Relaxed structures: amorphous Si50Zr30Hf20 oxide

A learned potential made each cell by melting and quenching, and DFT then relaxed it at 0 K.

A cell of the glass, with its volume free (Hf7O68Si17Zr10), relaxed in r2SCAN+rVV10:
102
Lattice="11.1828 0 0 0 11.1828 0 0 0 11.1828" pbc="T T T"
Hf 5.076 6.475 0.013
O 4.82 10.711 0.122
O 3.129 6.805 0.193
O 10.709 1.153 0.277
Hf 0.255 10.375 0.514
O 8.923 3.106 0.579
Si 1.605 7.181 0.585
O 5.453 8.26 0.627
Si 4.837 3.412 0.999
O 1.266 3.041 1.054
Si 9.527 1.746 1.238
O 4.009 2.008 1.166
O 6.448 3.211 1.162
O 1.411 8.715 1.218
O 6.859 5.981 1.303
Si 5.121 9.665 1.321
O 8.106 0.933 1.402
O 9.867 10.106 1.531
O 0.998 6.118 1.656
O 6.571 10.106 1.901
O 1.449 0.056 1.968
Zr 7.952 4.27 2.239
O 4.287 4.351 2.18
O 9.818 4.856 2.287
O 3.94 9.754 2.393
O 9.98 7.369 2.472
Si 7.215 0.209 2.573
Hf 1.205 1.902 2.644
Si 10.879 6.045 2.618
O 10.185 2.041 2.701
Si 6.611 6.736 2.744
O 5.006 6.842 2.847
Hf 9.34 9.094 3.119
O 5.993 1.119 3.154
O 7.404 8.024 3.317
Zr 2.136 9.526 3.267
O 2.624 2.839 3.626
Si 3.782 3.92 3.681
O 7.256 5.609 3.769
O 8.144 10.912 3.813
O 7.716 2.843 3.907
O 2.848 7.796 3.897
O 11.145 9.36 4.026
O 0.27 5.859 4.144
Si 4.025 6.769 4.173
Si 6.242 2.205 4.331
O 5.113 3.323 4.419
O 3.374 5.298 4.381
O 2.239 11.108 4.504
O 0.389 1.738 4.619
Zr 9.652 2.389 4.931
O 9.597 4.338 5.117
O 8.88 8.955 5.148
O 5.08 6.975 5.401
Zr 7.64 7.254 5.425
Si 1.314 0.735 5.538
Si 10.616 5.543 5.5
O 6.252 1.383 5.743
O 9.76 6.879 5.903
O 1.61 8.668 5.969
O 8.84 1.064 6.145
Zr 10.783 9.017 6.079
Zr 7.719 10.447 6.112
O 6.679 8.716 6.365
O 0.238 11.01 6.38
O 2.148 1.583 6.584
O 0.318 5.045 6.777
O 10.51 2.613 7.037
O 7.104 6.211 7.086
Si 6.027 1.366 7.401
Hf 5.052 6.761 7.441
O 9.335 10.023 7.375
Si 2.084 8.56 7.505
O 4.491 4.927 7.636
O 4.45 1.445 7.802
Si 10.667 4.058 7.803
O 3.272 7.539 7.816
O 6.74 11.17 7.757
Zr 9.984 0.752 7.957
O 9.204 4.695 8.004
O 0.505 8.135 8.027
O 2.495 9.993 8.129
O 6.52 2.723 8.167
Hf 2.544 0.755 8.312
Zr 4.534 3.424 8.851
Hf 8.013 5.955 8.851
O 0.586 0.992 8.982
O 2.665 2.871 9.124
O 0.112 3.9 9.283
O 9.435 7.287 9.299
O 8.806 1.517 9.357
O 5.876 6.757 9.386
Si 10.881 7.983 9.482
O 7.329 4.515 10.021
O 10.834 9.501 10.029
O 5.353 1.834 10.277
Zr 7.412 2.59 10.272
Zr 1.03 2.547 10.351
O 0.679 7.109 10.43
O 2.717 0.761 10.459
O 4.604 4.334 10.822
Si 4.197 0.97 11.1

A cell of the glass, with its volume free (Hf7O68Si17Zr10), relaxed in r2SCAN+rVV10:
102
Lattice="11.3063 0 0 0 11.3063 0 0 0 11.3063" pbc="T T T"
O 1.956 7.271 0.008
O 7.436 10.351 0.025
O 3.885 5.24 0.062
Si 7.234 8.748 0.086
O 0.014 5.274 0.344
Zr 2.425 9.278 0.5
O 5.062 0.916 0.692
O 8.714 0.959 1.178
O 0.52 10.146 1.194
Hf 0.887 6.533 1.614
O 7.228 8.072 1.563
Si 3.943 5.437 1.695
O 4.712 6.883 1.852
O 10.439 7.47 2.07
O 2.843 10.713 2.073
O 5.095 9.47 2.237
O 2.444 5.486 2.301
Si 5.756 8.023 2.299
O 1.863 8.315 2.254
Zr 4.804 0.109 2.486
O 8.168 3.076 2.491
O 4.779 4.3 2.501
Si 8.088 1.436 2.589
O 6.617 0.912 2.937
O 7.43 5.553 3.137
Hf 1.266 10.049 3.181
O 0.325 0.507 3.261
O 3.848 1.709 3.692
Si 7.865 4.092 3.675
Si 10.272 7.454 3.665
O 9.065 1.013 3.807
O 6.113 7.754 3.87
O 11.105 6.058 4.029
Hf 4.793 3.428 4.246
O 10.947 8.862 4.217
Si 10.576 1.012 4.345
Si 7.319 6.751 4.256
O 8.78 7.427 4.357
O 6.755 3.472 4.716
O 4.371 10.8 4.684
O 9.033 4.344 4.798
O 10.978 2.432 5.078
O 1.982 9.425 5.063
Si 3.713 0.911 5.167
O 3.74 4.577 5.347
Zr 11.02 4.561 5.505
O 10.748 0.016 5.64
O 6.815 6.036 5.623
O 2.235 0.914 5.724
Zr 3.992 8.973 5.764
O 4.683 1.921 6.037
Hf 0.24 9.446 6.177
O 3.883 6.999 6.413
O 5.936 8.873 6.418
O 0.822 6.215 6.452
O 1.274 3.605 6.616
Zr 7.991 4.48 6.678
Zr 2.554 5.146 6.842
Zr 0.638 1.471 6.897
O 6.622 0.19 7.06
O 10.433 7.985 7.054
O 9.941 4.732 7.151
O 6.025 4.107 7.3
Hf 5.498 6.092 7.312
O 3.666 10.071 7.287
Si 6.671 9.928 7.418
O 0.666 10.791 7.601
Zr 5.96 1.959 7.661
O 7.994 2.648 7.75
O 8.168 9.379 7.688
O 1.44 8.432 7.754
O 7.612 6.174 7.926
Si 0.454 7.106 7.856
O 10.421 1.764 8.18
O 3.898 5.111 8.318
Zr 8.806 7.674 8.465
O 2.026 1.188 8.639
Hf 2.292 10.317 8.665
O 1.511 5.991 8.77
O 5.847 9.785 8.844
Si 9.113 2.299 8.934
O 5.202 7.131 9.036
O 10.596 6.736 9.055
O 5.083 1.507 9.338
Si 5.044 8.654 9.604
O 1.093 3.429 9.652
O 9.446 3.643 9.772
Hf 11.039 4.825 9.832
O 3.407 8.581 9.777
O 8.291 1.214 9.86
Zr 3.244 6.352 9.905
Si 1.665 1.993 10.032
O 1.048 9.805 10.228
O 8.149 7.997 10.313
O 3.433 10.926 10.409
Si 4.212 1.056 10.653
O 9.895 10.68 10.717
O 0.603 1.071 10.887
O 3.034 2.163 10.876
Si 8.543 0.184 11.089
O 5.619 8.587 11.092
Si 0.123 10.846 11.103

A cell of the glass, with its volume free (Hf6O66Si17Zr10), relaxed in r2SCAN+rVV10:
99
Lattice="11.0096 0 0 0 11.0096 0 0 0 11.0096" pbc="T T T"
Hf 9.568 10.653 0.012
O 9.282 5.6 0.074
O 10.877 3.723 0.167
O 10.567 1.252 0.571
Si 0.771 2.32 0.562
Si 6.195 2.964 0.575
O 6.255 9.67 0.638
O 3.82 0.064 0.733
O 6.125 4.57 0.714
O 4.05 6.114 1.046
Si 5.662 6.103 0.963
Si 4.598 9.68 1.004
Si 10.481 5.072 1.079
O 0.747 5.977 1.336
Zr 7.69 8.331 1.517
O 8.681 10.247 1.712
O 2.115 8.539 1.835
O 1.502 2.743 1.926
O 5.946 2.227 1.962
Hf 2.491 6.585 2.134
O 6.263 6.839 2.34
O 9.685 4.473 2.368
O 4.605 9.23 2.53
O 9.418 7.667 2.609
O 0.034 9.988 3.008
Si 1.411 9.213 3.109
Si 5.118 2.414 3.359
O 7.203 9.164 3.391
O 3.794 1.455 3.518
O 4.385 3.843 3.466
Zr 2.417 2.951 3.692
O 2.037 5.083 3.657
Hf 9.125 10.114 3.679
Si 9.392 4.722 3.935
O 3.606 7.188 3.875
Si 10.342 7.424 3.911
O 0.98 7.727 3.876
Zr 5.477 8.08 3.871
O 9.355 1.005 4.009
O 2.375 9.986 4.148
O 7.899 5.292 4.241
O 10.414 5.9 4.393
O 6.217 1.939 4.469
O 0.824 2.034 4.63
Si 10.258 1.96 4.942
O 9.632 3.454 4.856
O 9.79 8.524 4.984
Zr 2.329 6.283 5.215
O 4.889 9.74 5.198
Si 3.3 10.07 5.431
Zr 6.318 0.279 5.473
O 6.698 7.356 5.473
O 7.998 10.205 5.645
Si 7.501 5.946 5.676
O 2.913 3.187 6.038
O 3.352 0.503 6.15
O 3.784 5.773 6.399
O 9.956 1.439 6.471
O 6.732 4.816 6.544
O 8.768 6.474 6.547
O 2.727 8.943 6.493
O 0.997 6.293 6.713
Zr 8.463 8.471 6.665
Si 2.766 1.812 6.89
O 6.335 0.922 7.225
O 1.309 1.546 7.473
Zr 3.702 4.369 7.743
Si 10.757 1.569 7.861
Si 6.863 4.498 8.117
O 9.979 8.538 8.095
Si 3.141 8.799 8.102
O 3.695 2.177 8.198
O 4.622 8.287 8.217
Si 1.179 6.292 8.308
O 7.525 3.048 8.433
O 7.44 8.108 8.407
O 1.899 7.811 8.637
O 10.286 2.858 8.697
O 5.395 4.649 8.738
O 10.586 0.234 8.773
O 2.225 5.144 8.779
O 2.594 10.206 8.815
O 8.003 5.346 8.944
Hf 0.547 9.529 8.909
O 10.827 6.268 9.141
Zr 6.693 1.226 9.159
O 5.245 10.803 9.343
Hf 9.008 7.104 9.443
O 8.08 0.026 9.73
Zr 5.907 8.814 9.704
Zr 9.037 3.757 9.911
Hf 3.559 0.896 10
O 5.234 2.235 10.446
O 1.885 1.883 10.475
O 0.166 9.472 10.719
O 8.751 8.53 10.791
O 4.186 8.64 10.823
O 6.507 7.057 10.913
O 7.7 2.636 10.973

A cell of the glass, with its volume free (Hf7O66Si16Zr10), relaxed in r2SCAN+rVV10:
99
Lattice="11.2626 0 0 0 11.2626 0 0 0 11.2626" pbc="T T T"
Hf 8.481 0.563 0.006
Si 6.839 5.182 0.185
O 3.634 9.072 0.19
O 10.928 6.184 0.508
O 9.135 2.319 0.625
O 10.399 11.012 0.572
O 0.114 3.814 0.712
O 8.136 6.063 0.653
Si 2.51 1.055 0.804
O 4.046 0.648 0.957
O 9.434 8.534 1.256
Si 5.547 0.293 1.421
Hf 7.269 8.889 1.432
O 8.061 10.681 1.512
Si 10.471 9.766 1.647
O 6.626 4.42 1.652
O 0.692 9.114 1.729
Si 11.111 5.135 1.786
Hf 2.647 8.957 1.867
O 5.638 9.994 1.856
O 1.876 1.271 2.293
O 5.973 1.514 2.419
O 1.241 5.308 2.498
O 9.809 5.091 2.719
Hf 7.915 5.698 2.79
O 3.211 7.372 2.782
O 7.361 7.539 2.896
O 3.957 4.119 2.992
O 3.09 10.369 3.13
O 10.112 10.399 3.086
Hf 5.671 3.341 3.208
Si 2.301 0.409 3.634
Zr 2.869 5.688 3.682
O 6.848 4.767 4.252
O 1.007 11.159 4.447
Si 10.723 10.793 4.499
O 3.161 1.263 4.694
O 10.022 0.869 5.088
O 5.257 2.816 5.186
O 4.383 6.082 5.18
O 1.596 5.627 5.27
O 10.466 9.497 5.42
O 7.695 1.973 5.578
Si 9.027 1.325 6.244
Si 6.314 2.338 6.319
Zr 5.711 5.4 6.314
Zr 3.421 2.152 6.422
O 1.498 2.845 6.403
O 9.881 7.047 6.424
Si 10.443 8.546 6.685
O 7.227 6.957 6.815
O 3.826 4.091 6.864
O 8.409 0.045 6.977
Zr 1.996 4.91 6.974
O 5.391 1.26 7.153
O 6.58 3.59 7.305
O 8.83 4.822 7.315
Si 8.697 6.391 7.321
O 0.666 8.422 7.285
O 9.718 2.297 7.36
O 9.385 9.098 7.778
Hf 0.425 2.17 8.044
O 0.428 0.209 8.135
O 2.421 6.612 8.197
Si 8.493 10.35 8.242
O 5.398 6.102 8.263
O 2.61 1.981 8.499
O 0.765 4.198 8.528
O 6.937 9.887 8.512
Si 1.298 7.75 8.604
Hf 8.208 3.523 8.741
O 8.552 6.86 8.925
Zr 6.624 7.837 8.863
Zr 5.746 0.742 9.231
O 7.617 1.644 9.274
O 0.141 6.778 9.293
O 4.608 8.208 9.309
O 2.056 9.027 9.332
O 4.168 10.764 9.361
O 9.199 10.92 9.575
O 3.074 4.354 9.692
O 4.829 2.374 9.813
Si 3.275 2.734 9.791
Zr 4.046 6.169 9.842
O 9.8 4.026 9.941
Si 3.592 9.372 9.895
Zr 0.221 10.773 10.01
O 11.123 1.836 10.116
O 7.076 4.308 10.143
O 10.764 8.938 10.218
Zr 1.006 5.227 10.318
Zr 9.632 7.436 10.715
O 7.432 8.333 10.702
O 2.37 6.511 10.894
Si 10.331 2.948 11.03
O 6.373 0.436 11.217
O 2.483 2.423 11.176
O 5.54 6.121 11.157
O 1.794 11.149 11.216

A cell of the glass, with its volume free (Hf7O68Si17Zr10), relaxed in r2SCAN+rVV10:
102
Lattice="11.3559 0 0 0 11.3559 0 0 0 11.3559" pbc="T T T"
O 7.637 10.843 0.454
Zr 4.264 9.38 0.564
Si 8.833 7.323 0.66
Hf 1.162 10.679 0.7
Si 10.516 2.134 0.914
Si 7.22 4.849 1.001
O 7.55 6.394 1.092
O 0.229 0.99 1.235
Zr 0.969 7.561 1.235
O 5.617 4.579 1.339
O 10.198 6.69 1.382
O 2.742 8.392 1.386
O 10.881 3.563 1.519
O 8.557 8.688 1.468
O 9.081 1.67 1.631
O 6.388 2.159 1.662
O 5.919 9.438 1.754
Si 7.494 9.873 1.752
O 2.958 11.051 1.755
O 3.745 2.553 2.078
Si 5.196 3.224 2.124
O 8.08 4.083 2.241
Si 7.862 2.468 2.278
O 0.419 9.583 2.333
Zr 10.742 5.155 2.68
O 1.109 6.25 2.91
O 8.082 10.659 3.051
Hf 3.219 0.959 3.194
O 1.386 1.446 3.705
O 5.479 3.35 3.768
O 5.245 0.673 3.872
O 7.654 1.951 3.868
Si 0.24 9.521 3.925
O 0.749 4.011 4
O 9.73 5.788 4.23
Hf 9.124 0.377 4.331
O 10.233 2.098 4.29
O 10.911 8.139 4.292
Si 6.08 1.995 4.406
Si 0.411 2.5 4.44
O 10.902 10.804 4.65
Zr 2.046 5.624 4.746
O 1.697 9.73 4.686
O 8.417 8.054 4.794
O 4.036 5.676 4.937
Si 9.781 7.2 5.031
O 3.159 0.456 5.309
O 1.928 7.356 5.589
O 6.528 9.757 5.572
O 3.999 9.235 5.738
O 6.263 7.106 5.799
Hf 5.006 10.954 5.777
Si 7.278 8.374 5.902
Si 2.476 8.803 5.861
O 5.974 1.778 5.981
O 0.894 2.258 6.048
O 8.535 0.011 6.099
Si 4.987 6.188 6.146
Zr 1.326 0.073 6.222
O 1.411 4.821 6.434
O 10.143 6.985 6.558
O 5.654 4.824 6.867
O 3.218 3.065 7.018
Si 1.63 3.406 7.134
O 1.817 9.549 7.164
O 4.159 6.962 7.307
O 8.066 8.591 7.335
O 11.044 11.24 7.508
O 4.813 0.306 7.671
Zr 4.981 2.557 7.684
Zr 8.985 10.528 7.835
O 8.011 5.709 8.146
O 1.985 0.565 8.174
Si 6.605 5.002 8.248
O 6.832 3.369 8.409
O 9.266 1.339 8.521
O 0.818 3.073 8.474
Hf 9.443 7.11 8.459
O 10.331 9.037 8.609
Hf 11.259 1.373 8.957
O 11.048 6.047 9.027
Zr 0.826 9.513 9.141
O 2.447 5.283 9.219
Zr 3.921 6.66 9.239
O 1.814 7.691 9.211
O 7.532 10.572 9.17
Hf 3.695 0.295 9.325
O 5.573 5.524 9.36
O 4.216 2.138 9.46
Si 1.159 6.193 9.638
Zr 8.286 2.683 9.739
O 0.311 11.272 10.218
O 6.983 1.468 10.348
O 8.943 7.413 10.431
O 4.51 8.06 10.518
Si 6.848 11.212 10.471
O 2.667 10.366 10.566
O 5.242 10.874 10.558
O 10.241 2.295 10.657
O 7.798 4.143 11.035
O 0.436 8.963 11.169
O 1.167 6.154 11.267

A cell of the glass, with its volume free (Hf6O66Si17Zr10), relaxed in r2SCAN+rVV10:
99
Lattice="11 0 0 0 11 0 0 0 11" pbc="T T T"
O 10.327 10.83 0.019
Si 7.238 2.417 0.078
O 6.532 7.07 0.446
O 1.8 6.826 0.562
O 8.063 3.51 0.943
O 0.721 2.854 1.012
O 5.025 4.87 1.077
O 4.176 8.487 1.136
Zr 4.576 2.433 1.157
O 6.572 1.637 1.386
O 1.202 9.381 1.356
Hf 3.691 6.38 1.47
O 8.214 8.839 1.515
O 4.039 0.568 1.601
Zr 9.996 9.82 1.595
Si 1.173 7.793 1.688
Si 7.374 7.484 1.782
O 10.563 7.642 1.996
O 8.381 6.222 2.16
O 2.713 4.691 2.276
Zr 3.159 9.987 2.272
O 10.864 5.18 2.623
Hf 7.394 3.019 2.802
Hf 0.583 3.4 2.833
Si 9.846 6.368 2.814
O 9.852 0.145 2.952
O 5.255 3.167 3.041
O 2.071 7.582 2.995
O 9.584 2.802 3.134
O 6.388 7.62 3.062
O 1.913 0.12 3.419
O 4.257 6.5 3.481
O 2.405 2.735 3.835
O 7.722 1.403 3.867
Hf 3.787 4.316 3.912
Si 9.538 1.345 3.982
O 3.706 9.307 4.09
Si 5.727 6.797 4.324
O 0.261 1.802 4.442
O 9.754 6.71 4.372
Si 1.84 1.299 4.467
O 7.709 3.801 4.798
O 5.529 5.124 4.79
O 2.283 5.575 4.905
Zr 3.01 7.759 4.929
O 9.874 9.308 5.063
O 7.203 6.544 5.154
Si 9.985 7.783 5.541
O 9.168 0.944 5.556
O 5.377 1.263 5.561
O 5.001 7.546 5.643
Si 6.934 4.899 5.707
O 2.653 1.042 5.85
Zr 7.27 1.886 5.967
O 0.547 7.482 6.061
O 3.594 3.976 6.21
Si 2.182 4.865 6.355
O 7.287 9.506 6.481
Si 4.147 0.968 6.551
O 0.986 3.818 6.558
O 6.115 3.641 6.699
Hf 9.143 10.281 6.742
O 9.082 7.702 6.886
O 2.422 8.798 6.938
Zr 6.99 7.694 6.977
O 7.7 5.46 7.099
O 4.272 10.544 7.305
O 8.674 3.093 7.354
Si 4.649 3.595 7.446
Si 0.901 8.293 7.444
O 2.422 5.969 7.477
O 7.326 0.75 7.641
O 10.979 9.603 7.553
O 10.345 1.048 7.681
O 4.236 2.074 7.771
Hf 10.743 3.002 7.857
Si 3.151 9.754 8.134
Si 8.462 4.504 8.199
O 4.575 4.636 8.646
O 10.02 4.738 8.555
O 6.238 7.327 8.831
O 0.947 7.643 8.903
O 8.901 10.201 8.865
O 2.043 10.635 8.886
Si 7.569 0.111 9.136
Zr 0.082 0.01 9.193
O 3.758 8.691 9.159
O 0.694 2.155 9.497
O 7.558 4.573 9.499
Zr 2.313 6.27 9.464
O 6.382 10.208 9.798
O 1.569 4.525 9.96
O 7.975 1.397 10.08
Zr 5.799 5.194 10.224
Zr 5.397 8.509 10.298
O 4.112 6.509 10.409
O 5.808 2.987 10.486
Si 1.546 3.034 10.62
O 3.049 2.57 10.88
